Relaxed structures: P21/c MoO2(010) on P21/c La2SiO5(010)

5 cells of MoO2(010) on 2 of La2SiO5(010), with [102] along [100]; the film is strained by −3.9% and −4.8% in the plane and +4.9% along its normal. The learned potential PET-MAD placed the film on the substrate, for up to three pairs of terminations. DFT then relaxed up to 6 Å on each side of the interface, with the rest of the substrate held and the rest of the film rigid, and the same atoms of each slab alone.

The interface (40 La, 50 Mo, 200 O and 20 Si atoms), relaxed in r2SCAN+rVV10:
310
Lattice="-2.962 8.7938 0 -14.0234 0 0 0 0 46.08" pbc="T T F"
O -14.304 3.738 7.04
O -7.292 3.738 7.04
O -14.206 1.078 7.826
O -7.194 1.078 7.826
O -12.997 7.808 7.836
O -5.986 7.808 7.836
La -15.125 8.633 7.883
La -8.114 8.633 7.883
La -13.105 5.48 8.087
La -6.093 5.48 8.087
Si -14.403 2.646 8.194
Si -7.391 2.646 8.194
O -15.271 6.298 8.271
O -8.259 6.298 8.271
O -10.758 5.423 8.624
O -3.746 5.423 8.624
O -8.732 2.623 9.193
O -1.72 2.623 9.193
O -13.217 3.132 9.252
O -6.206 3.132 9.252
Si -9.469 6.111 9.341
Si -2.457 6.111 9.341
La -8.865 0.142 9.519
La -1.853 0.142 9.519
O -11.228 0.94 9.64
O -4.216 0.94 9.64
O -9.674 7.703 9.754
O -2.663 7.703 9.754
La -10.927 3.392 10.033
La -3.915 3.392 10.033
O -9.116 5.214 10.642
O -2.104 5.214 10.642
O -12.694 5.254 10.677
O -5.683 5.254 10.677
La -14.498 3.397 11.399
La -7.487 3.397 11.399
O -13.076 7.767 11.536
O -6.064 7.767 11.536
La -12.448 0.075 11.584
La -5.437 0.075 11.584
O -7.677 0.999 11.56
O -0.666 0.999 11.56
O -12.306 2.571 12.012
O -5.294 2.571 12.012
Si -12.902 6.204 11.957
Si -5.89 6.204 11.957
O -9.832 3.191 12.276
O -2.82 3.191 12.276
O -14.154 5.59 12.816
O -7.142 5.59 12.816
Si -11.109 2.626 13.12
Si -4.097 2.626 13.12
O -11.675 6.218 13.065
O -4.664 6.218 13.065
O -10.912 1.05 13.528
O -3.9 1.05 13.528
O -16.326 7.8 13.483
O -9.314 7.8 13.483
La -11.579 8.693 13.47
La -4.567 8.693 13.47
La -9.478 5.372 13.689
La -2.466 5.372 13.689
O -14.853 3.582 14.43
O -11.347 3.582 14.391
O -7.841 3.582 14.43
O -4.335 3.582 14.391
La -12.984 5.372 15.131
La -5.972 5.372 15.131
O -7.406 1.05 15.292
O -0.394 1.05 15.292
O -12.82 7.8 15.337
O -5.808 7.8 15.337
La -15.085 8.693 15.351
La -8.073 8.693 15.351
Si -14.614 2.626 15.701
Si -7.603 2.626 15.701
O -15.181 6.218 15.755
O -8.17 6.218 15.755
O -10.648 5.59 16.005
O -3.637 5.59 16.005
O -13.349 3.204 16.566
O -6.337 3.204 16.566
O -8.816 2.575 16.816
O -1.804 2.575 16.816
Si -9.383 6.167 16.87
Si -2.371 6.167 16.87
La -8.912 0.101 17.221
La -1.9 0.101 17.221
O -11.177 0.994 17.234
O -4.165 0.994 17.234
O -16.591 7.744 17.279
O -9.579 7.744 17.279
La -11.013 3.422 17.44
La -4.002 3.422 17.44
O -9.144 5.212 18.142
O -2.132 5.212 18.142
O -12.65 5.212 18.18
O -5.638 5.212 18.18
La -14.519 3.422 18.882
La -7.508 3.422 18.882
O -13.085 7.744 19.043
O -6.074 7.744 19.043
La -12.418 0.101 19.101
La -5.406 0.101 19.101
O -7.671 0.994 19.088
O -0.659 0.994 19.088
O -12.322 2.575 19.506
O -5.31 2.575 19.506
Si -12.888 6.167 19.452
Si -5.877 6.167 19.452
O -9.843 3.204 19.756
O -2.831 3.204 19.756
O -14.182 5.649 20.297
O -7.158 5.636 20.305
O -4.648 6.21 20.546
Si -11.111 2.612 20.619
Si -4.092 2.594 20.612
O -11.694 6.224 20.583
O -3.896 1.024 21.015
O -9.343 7.751 20.966
La -11.565 8.733 20.984
La -4.576 8.695 21.002
O -10.953 1.046 21.069
La -9.496 5.341 21.149
O -16.274 7.777 21.085
La -2.468 5.331 21.208
O -7.787 3.527 21.711
O -14.703 3.603 21.752
O -11.322 3.603 21.861
O -4.316 3.555 21.883
La -6.028 5.375 22.53
La -13.009 5.387 22.563
O -14.32 1.107 22.744
O -7.26 1.082 22.755
O -5.739 7.78 22.873
O -12.833 7.875 22.91
La -15.167 8.584 22.937
La -8.075 8.584 22.935
Si -14.533 2.705 23.087
Si -7.614 2.664 23.071
O -8.258 6.039 23.305
O -15.225 6.134 23.381
O -3.697 5.488 23.518
O -10.766 5.396 23.658
O -9.033 2.456 23.881
O -13.234 3.279 23.904
O -6.444 3.399 23.941
O -1.826 2.706 24.016
O -4.006 1.078 24.397
Si -9.495 6.12 24.378
Si -2.505 6.178 24.402
O -9.771 7.688 24.542
La -4.069 3.27 24.555
O -2.814 7.753 24.551
La -8.718 0.105 24.693
La -1.853 0.342 24.69
La -11.032 3.196 24.731
O -10.889 0.733 25.68
O -2.337 5.316 25.781
O -9.258 5.368 25.799
O -12.818 7.081 26.145
O -5.895 7.35 26.245
O -7.419 1.561 26.321
O -14.242 1.522 26.431
O -8.194 8.656 26.433
O -11.854 4.549 26.621
O -2.811 2.698 26.653
O -4.813 4.703 26.683
O -9.659 2.95 26.795
O -15.727 7.937 26.897
Mo -13.962 8.459 27.261
Mo -2.879 4.465 27.51
Mo -10.104 4.797 27.491
Mo -1.087 2.949 27.621
Mo -5.033 6.328 27.573
Mo -6.018 1.147 27.692
Mo -8.036 2.686 27.739
Mo -12.024 6.235 27.654
Mo -13.039 0.877 27.753
Mo -6.996 8.084 27.755
O -8.233 4.55 28.373
O -3.292 6.29 28.444
O -12.277 8.159 28.374
O -4.21 1.057 28.516
O -11.26 1.199 28.473
O -13.289 2.794 28.491
O -6.218 2.927 28.513
O -15.185 4.704 28.464
O -10.285 6.471 28.539
O -5.172 8.23 28.464
O -6.769 0.253 29.126
O -1.701 2.049 29.126
O -10.726 3.833 29.124
O -5.745 5.576 29.128
O -14.677 7.302 29.127
O -13.809 0.141 29.249
O -8.775 1.892 29.212
O -3.736 3.679 29.177
O -12.759 5.431 29.196
O -7.817 7.136 29.152
Mo -8.51 0.056 30.116
Mo -3.422 1.889 30.124
Mo -10.607 2.123 30.147
Mo -12.457 3.603 30.079
Mo -5.531 3.864 30.148
Mo -7.442 5.331 30.107
Mo -14.561 5.647 30.143
Mo -16.404 7.104 30.085
Mo -1.599 0.329 30.173
Mo -9.603 7.348 30.153
O -5.229 2.079 31.047
O -14.248 3.818 31.034
O -9.231 5.564 31.046
O -4.212 7.343 31.04
O -3.287 0.179 31.146
O -10.276 0.309 31.051
O -12.297 1.929 31.129
O -7.257 3.671 31.131
O -2.253 5.434 31.137
O -11.292 7.195 31.148
O -7.797 1.039 31.633
O -11.79 4.563 31.65
O -6.77 6.321 31.63
O -15.772 8.074 31.638
O -0.742 1.181 31.728
O -2.775 2.808 31.667
O -9.746 2.942 31.727
O -4.723 4.702 31.724
O -13.746 6.455 31.739
O -8.718 8.215 31.715
Mo -6.085 1.216 32.626
Mo -1.068 2.974 32.626
Mo -10.075 4.733 32.626
Mo -5.058 6.492 32.626
Mo -14.064 8.251 32.626
Mo -12.99 0.959 32.687
Mo -7.973 2.718 32.687
Mo -2.956 4.477 32.687
Mo -11.962 6.236 32.687
Mo -6.945 7.994 32.687
O -4.325 0.975 33.642
O -13.331 2.734 33.642
O -8.314 4.493 33.642
O -3.297 6.252 33.642
O -12.304 8.011 33.642
O -11.302 1.094 33.719
O -6.285 2.853 33.719
O -15.291 4.611 33.719
O -10.274 6.37 33.719
O -5.257 8.129 33.719
O -6.795 0.234 34.182
O -1.778 1.993 34.182
O -10.784 3.752 34.182
O -5.767 5.51 34.182
O -14.774 7.269 34.182
O -13.835 0.107 34.287
O -8.819 1.866 34.287
O -3.802 3.624 34.287
O -12.808 5.383 34.287
O -7.791 7.142 34.287
Mo -8.492 0.08 35.149
Mo -3.475 1.839 35.149
Mo -12.482 3.598 35.149
Mo -7.465 5.357 35.149
Mo -2.448 7.115 35.149
Mo -1.606 0.316 35.206
Mo -10.612 2.075 35.206
Mo -5.595 3.834 35.206
Mo -14.602 5.593 35.206
Mo -9.585 7.351 35.206
O -10.274 0.288 36.213
O -5.257 2.046 36.213
O -14.264 3.805 36.213
O -9.247 5.564 36.213
O -4.23 7.323 36.213
O -3.298 0.166 36.264
O -12.305 1.925 36.264
O -7.288 3.684 36.264
O -2.271 5.443 36.264
O -11.277 7.201 36.264
O -7.851 0.978 36.878
O -0.818 1.09 36.916
O -2.834 2.736 36.878
O -9.824 2.849 36.916
O -11.841 4.495 36.878
O -4.807 4.608 36.916
O -6.824 6.254 36.878
O -13.813 6.367 36.916
O -15.83 8.013 36.878
O -8.796 8.126 36.916
Mo -6.052 1.159 37.649
Mo -1.035 2.918 37.649
Mo -10.042 4.676 37.649
Mo -5.025 6.435 37.649
Mo -14.031 8.194 37.649
Mo -13.005 1.01 37.708
Mo -7.988 2.768 37.708
Mo -2.971 4.527 37.708
Mo -11.978 6.286 37.708
Mo -6.961 8.045 37.708
O -4.717 0.574 38.882
O -13.723 2.333 38.882
O -8.706 4.092 38.882
O -3.689 5.851 38.882
O -12.696 7.609 38.882
O -11.869 0.365 39.085
O -6.852 2.124 39.085
O -1.835 3.883 39.085
O -10.841 5.642 39.085
O -5.825 7.401 39.085

The strained slab of P21/c MoO2(010) alone (50 Mo and 100 O atoms), relaxed in r2SCAN+rVV10:
150
Lattice="-2.962 8.7938 0 -14.0234 0 0 0 0 25.92" pbc="T T F"
O -14.256 1.67 6.682
O -7.272 1.697 6.681
O -9.239 3.429 6.682
O -2.255 3.456 6.681
O -11.261 5.215 6.68
O -4.221 5.189 6.681
O -13.228 6.947 6.681
O -6.245 6.973 6.681
O -15.251 8.732 6.681
O -8.211 8.705 6.682
Mo -13.025 1.073 8.033
Mo -5.966 1.137 7.969
Mo -8.008 2.831 8.033
Mo -14.972 2.896 7.969
Mo -2.991 4.59 8.033
Mo -9.955 4.655 7.969
Mo -11.998 6.349 8.033
Mo -4.938 6.414 7.969
Mo -6.981 8.108 8.033
Mo -13.945 8.172 7.969
O -4.093 1.196 8.598
O -13.099 2.954 8.598
O -8.083 4.713 8.598
O -3.066 6.472 8.598
O -12.072 8.231 8.598
O -11.167 1.234 8.656
O -6.15 2.992 8.656
O -15.157 4.751 8.656
O -10.14 6.51 8.656
O -5.123 8.268 8.656
O -6.68 0.293 9.44
O -1.663 2.052 9.44
O -10.669 3.81 9.44
O -5.652 5.569 9.44
O -14.659 7.328 9.44
O -13.792 0.167 9.488
O -8.775 1.925 9.488
O -3.758 3.684 9.488
O -12.764 5.443 9.487
O -7.747 7.202 9.488
Mo -8.43 0.086 10.42
Mo -3.413 1.845 10.42
Mo -12.42 3.604 10.42
Mo -7.403 5.362 10.42
Mo -16.409 7.121 10.42
Mo -1.579 0.32 10.465
Mo -10.586 2.079 10.465
Mo -5.569 3.838 10.465
Mo -14.575 5.597 10.465
Mo -9.558 7.355 10.465
O -10.249 0.281 11.316
O -5.232 2.039 11.316
O -14.239 3.798 11.316
O -9.222 5.557 11.316
O -4.205 7.316 11.316
O -3.287 0.141 11.416
O -12.294 1.899 11.416
O -7.277 3.658 11.416
O -2.26 5.417 11.416
O -11.266 7.176 11.416
O -7.783 1.03 11.943
O -2.766 2.789 11.943
O -11.772 4.548 11.943
O -6.755 6.307 11.943
O -15.762 8.066 11.943
O -0.737 1.167 12.012
O -9.744 2.926 12.012
O -4.727 4.685 12.012
O -13.733 6.443 12.012
O -8.716 8.202 12.012
Mo -6.076 1.202 12.931
Mo -1.059 2.961 12.931
Mo -10.065 4.72 12.931
Mo -5.049 6.479 12.931
Mo -14.055 8.237 12.931
Mo -12.98 0.946 12.992
Mo -7.963 2.705 12.992
Mo -2.946 4.463 12.992
Mo -11.953 6.222 12.992
Mo -6.936 7.981 12.992
O -4.315 0.962 13.947
O -13.322 2.721 13.947
O -8.305 4.48 13.947
O -3.288 6.238 13.947
O -12.294 7.997 13.947
O -11.292 1.081 14.024
O -6.275 2.839 14.024
O -15.282 4.598 14.024
O -10.265 6.357 14.024
O -5.248 8.116 14.024
O -6.785 0.221 14.487
O -1.768 1.979 14.487
O -10.775 3.738 14.487
O -5.758 5.497 14.487
O -14.764 7.256 14.487
O -13.826 0.094 14.592
O -8.809 1.852 14.592
O -3.792 3.611 14.592
O -12.799 5.37 14.592
O -7.782 7.129 14.592
Mo -8.483 0.067 15.455
Mo -1.597 0.303 15.511
Mo -3.466 1.826 15.455
Mo -10.603 2.062 15.511
Mo -12.473 3.584 15.455
Mo -5.586 3.821 15.511
Mo -7.456 5.343 15.455
Mo -14.592 5.579 15.511
Mo -2.439 7.102 15.455
Mo -9.575 7.338 15.511
O -10.265 0.274 16.518
O -5.248 2.033 16.518
O -14.254 3.792 16.518
O -9.237 5.551 16.518
O -4.22 7.309 16.518
O -3.289 0.153 16.57
O -12.296 1.912 16.57
O -7.279 3.67 16.57
O -2.262 5.429 16.57
O -11.268 7.188 16.57
O -7.842 0.964 17.183
O -0.808 1.077 17.222
O -2.825 2.723 17.183
O -9.815 2.836 17.222
O -11.831 4.482 17.183
O -4.798 4.595 17.222
O -6.814 6.241 17.183
O -13.804 6.353 17.222
O -15.821 7.999 17.183
O -8.787 8.112 17.222
Mo -12.996 0.996 18.013
Mo -6.043 1.145 17.954
Mo -7.979 2.755 18.013
Mo -1.026 2.904 17.954
Mo -2.962 4.514 18.013
Mo -10.032 4.663 17.954
Mo -11.968 6.272 18.013
Mo -5.015 6.422 17.954
Mo -6.952 8.031 18.013
Mo -14.022 8.181 17.954
O -4.707 0.561 19.187
O -13.714 2.32 19.187
O -8.697 4.079 19.187
O -3.68 5.837 19.187
O -12.687 7.596 19.187
O -11.86 0.352 19.39
O -6.843 2.111 19.39
O -1.826 3.87 19.39
O -10.832 5.628 19.39
O -5.815 7.387 19.39
